Relaxed structures from a DFT study of AlF3 adsorbed on Al/Ir-terminated IrAl(110)

They can include metastable forms and reference structures, such as a clean host or a free molecule. Learned potentials proposed many of the starting structures, and made any amorphous part.

A slab (Al33F3Ir32), relaxed in rev-vdW-DF2 with the first 32 atoms held:
68
Lattice="10.4141 0 0 -3.4714 9.8185 0 0 0 22.5" pbc="T T F"
Ir 0.868 1.227 6
Al 3.471 1.227 6
Ir 6.075 1.227 6
Al 8.678 1.227 6
Al 0 3.682 6
Ir 2.603 3.682 6
Al 5.207 3.682 6
Ir 7.81 3.682 6
Ir -0.868 6.136 6
Al 1.736 6.136 6
Ir 4.339 6.136 6
Al 6.943 6.136 6
Al -1.736 8.591 6
Ir 0.868 8.591 6
Al 3.471 8.591 6
Ir 6.075 8.591 6
Al 0 0 8.126
Ir 2.603 0 8.126
Al 5.207 0 8.126
Ir 7.81 0 8.126
Ir -0.868 2.455 8.126
Al 1.736 2.455 8.126
Ir 4.339 2.455 8.126
Al 6.943 2.455 8.126
Al -1.736 4.909 8.126
Ir 0.868 4.909 8.126
Al 3.471 4.909 8.126
Ir 6.075 4.909 8.126
Ir -2.603 7.364 8.126
Al 0 7.364 8.126
Ir 2.603 7.364 8.126
Al 5.207 7.364 8.126
Ir 0.868 1.227 10.19
Ir 6.075 1.224 10.205
Ir 2.604 3.681 10.196
Ir 7.797 3.692 10.209
Ir -0.865 6.137 10.205
Ir 4.357 6.123 10.191
Ir 0.868 8.591 10.197
Ir 6.075 8.591 10.196
Al 3.469 1.221 10.265
Al 8.667 1.235 10.27
Al -0.011 3.69 10.27
Al 5.21 3.664 10.279
Al 1.743 6.138 10.263
Al 6.96 6.139 10.279
Al -1.731 8.595 10.265
Al 3.472 8.583 10.263
Ir 2.597 0.005 12.274
Ir 4.326 2.43 12.264
Ir 9.528 2.467 12.252
Ir 0.875 4.922 12.267
Ir 6.073 4.911 12.319
Ir -2.585 7.384 12.264
Ir 2.607 7.361 12.264
Ir 4.329 9.807 12.267
Al 10.407 0.013 12.499
Al 1.721 2.457 12.499
Al 3.493 4.92 12.516
Al 5.204 7.339 12.515
Al 0.011 7.374 12.521
Al 1.73 9.804 12.521
Al 6.937 2.411 12.771
Al -1.698 4.929 12.769
F 6.86 2.713 14.653
Al 6.64 4.51 14.676
F 8.407 4.902 14.651
F 5.932 5.011 16.085

A slab (Al33F3Ir32), relaxed in rev-vdW-DF2 with the first 32 atoms held:
68
Lattice="10.4141 0 0 -3.4714 9.8185 0 0 0 22.5" pbc="T T F"
Ir 0.868 1.227 6
Al 3.471 1.227 6
Ir 6.075 1.227 6
Al 8.678 1.227 6
Al 0 3.682 6
Ir 2.603 3.682 6
Al 5.207 3.682 6
Ir 7.81 3.682 6
Ir -0.868 6.136 6
Al 1.736 6.136 6
Ir 4.339 6.136 6
Al 6.943 6.136 6
Al -1.736 8.591 6
Ir 0.868 8.591 6
Al 3.471 8.591 6
Ir 6.075 8.591 6
Al 0 0 8.126
Ir 2.603 0 8.126
Al 5.207 0 8.126
Ir 7.81 0 8.126
Ir -0.868 2.455 8.126
Al 1.736 2.455 8.126
Ir 4.339 2.455 8.126
Al 6.943 2.455 8.126
Al -1.736 4.909 8.126
Ir 0.868 4.909 8.126
Al 3.471 4.909 8.126
Ir 6.075 4.909 8.126
Ir -2.603 7.364 8.126
Al 0 7.364 8.126
Ir 2.603 7.364 8.126
Al 5.207 7.364 8.126
Ir 0.852 1.235 10.19
Ir 6.067 1.225 10.204
Al 8.662 1.202 10.244
Ir 2.606 3.68 10.198
Ir 7.825 3.668 10.19
Ir -0.868 6.137 10.197
Al 1.746 6.149 10.249
Ir 4.348 6.137 10.198
Ir 0.868 8.598 10.198
Ir 6.078 8.581 10.205
Al 3.456 1.237 10.277
Al 0.007 3.691 10.281
Al 5.216 3.684 10.28
Al 6.96 6.123 10.277
Al -1.735 8.598 10.28
Al 3.469 8.586 10.273
Ir 0.895 4.946 12.236
Ir 2.593 0.036 12.279
Ir 9.538 2.441 12.281
Ir 4.319 2.462 12.284
Ir 6.119 4.908 12.28
Ir -2.584 7.342 12.284
Ir 2.601 7.356 12.272
Ir 4.337 9.81 12.264
Al 0.021 0.019 12.503
Al 6.958 2.479 12.503
Al 3.501 4.911 12.504
Al -0.005 7.389 12.504
Al 5.209 7.356 12.506
Al 1.733 9.815 12.506
Al 1.73 2.466 12.857
Al -1.72 4.904 12.869
F 1.262 2.812 14.703
Al -0.553 2.888 14.659
F -1.233 4.575 14.709
F 9.327 2.137 16.037

A slab (Al33F3Ir32), relaxed in rev-vdW-DF2 with the first 32 atoms held:
68
Lattice="10.4141 0 0 -3.4714 9.8185 0 0 0 22.5" pbc="T T F"
Ir 0.868 1.227 6
Al 3.471 1.227 6
Ir 6.075 1.227 6
Al 8.678 1.227 6
Al 0 3.682 6
Ir 2.603 3.682 6
Al 5.207 3.682 6
Ir 7.81 3.682 6
Ir -0.868 6.136 6
Al 1.736 6.136 6
Ir 4.339 6.136 6
Al 6.943 6.136 6
Al -1.736 8.591 6
Ir 0.868 8.591 6
Al 3.471 8.591 6
Ir 6.075 8.591 6
Al 0 0 8.126
Ir 2.603 0 8.126
Al 5.207 0 8.126
Ir 7.81 0 8.126
Ir -0.868 2.455 8.126
Al 1.736 2.455 8.126
Ir 4.339 2.455 8.126
Al 6.943 2.455 8.126
Al -1.736 4.909 8.126
Ir 0.868 4.909 8.126
Al 3.471 4.909 8.126
Ir 6.075 4.909 8.126
Ir -2.603 7.364 8.126
Al 0 7.364 8.126
Ir 2.603 7.364 8.126
Al 5.207 7.364 8.126
Ir 0.87 1.226 10.197
Ir 6.088 1.214 10.19
Al 0.009 3.695 10.249
Ir 2.611 3.683 10.198
Ir 7.809 3.683 10.197
Ir -0.869 6.144 10.198
Ir 4.341 6.127 10.205
Ir 0.858 8.589 10.205
Al 3.454 8.566 10.244
Ir 6.058 8.599 10.19
Al 3.479 1.23 10.28
Al 8.685 1.236 10.281
Al 5.222 3.67 10.277
Al 1.732 6.132 10.273
Al 6.943 6.144 10.28
Al -1.752 8.601 10.277
Ir -0.842 2.491 12.236
Ir 2.58 0.009 12.284
Ir 4.379 2.455 12.279
Ir 0.863 4.903 12.273
Ir 6.091 4.89 12.284
Ir -2.616 7.402 12.279
Ir 2.599 7.358 12.264
Ir 4.33 9.806 12.28
Al 5.221 0.025 12.504
Al 1.763 2.457 12.504
Al -1.742 4.935 12.504
Al 3.471 4.904 12.507
Al -0.005 7.361 12.506
Al 5.226 7.385 12.503
Al 10.407 0.012 12.86
Al 6.956 2.452 12.861
Al 8.12 0.436 14.657
F 9.936 0.36 14.705
F 7.444 2.123 14.705
F 4.11 9.495 16.029
